Relaxed surfaces of BaSe2 (C2/c)

Miller indices refer to the conventional cell with roughly a = 9.8 Å, b = 4.9 Å, c = 9.3 Å, beta = 118.5°. A slab's termination, or an adsorbate's site, needn't be the most stable one. Unless it was free, the lattice is the bulk crystal's, which may come from another functional.

A (10-1) slab (4 Ba and 8 Se atoms), relaxed in r2SCAN+rVV10:
12
Lattice="4.9149 0 0 0 9.8604 0 0 0 21.846" pbc="T T F"
Se 3.164 0.985 7.835
Se 4.208 5.916 7.835
Ba 1.786 3.851 8.878
Ba 0.672 8.781 8.878
Se 4.213 1.729 9.865
Se 3.159 6.659 9.865
Se 0.702 3.648 11.981
Se 1.756 8.578 11.981
Ba 3.129 1.525 12.968
Ba 4.243 6.456 12.968
Se 1.751 4.391 14.011
Se 0.707 9.321 14.011

A (10-1) slab with H added as an adsorbate (8 Ba, 1 H and 16 Se atoms, net moment 1 μB), relaxed in r2SCAN+rVV10 with the first 12 atoms held:
25
Lattice="9.8299 0 0 0 9.8604 0 0 0 21.846" pbc="T T F"
Se 3.164 0.985 6.585
Se 8.079 0.985 6.585
Se 4.208 5.916 6.585
Se 9.123 5.916 6.585
Ba 1.786 3.851 7.628
Ba 6.701 3.851 7.628
Ba 0.672 8.781 7.628
Ba 5.587 8.781 7.628
Se 4.213 1.729 8.615
Se 9.128 1.729 8.615
Se 3.159 6.659 8.615
Se 8.074 6.659 8.615
Se 0.472 3.49 10.489
Se 5.583 3.687 10.733
Se 1.744 8.599 10.725
Se 6.701 8.596 10.728
Ba 7.993 1.542 11.725
Ba 3.024 1.609 11.691
Ba 9.215 6.39 11.684
Ba 4.302 6.541 11.727
Se 6.666 4.421 12.748
Se 0.679 9.324 12.749
Se 5.571 9.394 12.7
Se 1.967 4.605 13.054
H 2.028 4.738 14.52

A (10-1) slab (8 Ba and 16 Se atoms), relaxed in r2SCAN+rVV10 with the first 12 atoms held:
24
Lattice="9.8299 0 0 0 9.8604 0 0 0 21.846" pbc="T T F"
Se 3.164 0.985 6.585
Se 8.079 0.985 6.585
Se 4.208 5.916 6.585
Se 9.123 5.916 6.585
Ba 1.786 3.851 7.628
Ba 6.701 3.851 7.628
Ba 0.672 8.781 7.628
Ba 5.587 8.781 7.628
Se 4.213 1.729 8.615
Se 9.128 1.729 8.615
Se 3.159 6.659 8.615
Se 8.074 6.659 8.615
Se 0.695 3.648 10.728
Se 5.615 3.648 10.73
Se 1.751 8.577 10.728
Se 6.668 8.575 10.727
Ba 3.129 1.525 11.715
Ba 8.044 1.523 11.713
Ba 4.238 6.456 11.717
Ba 9.149 6.452 11.717
Se 1.743 4.387 12.758
Se 6.658 4.383 12.765
Se 0.706 9.317 12.761
Se 5.623 9.319 12.759
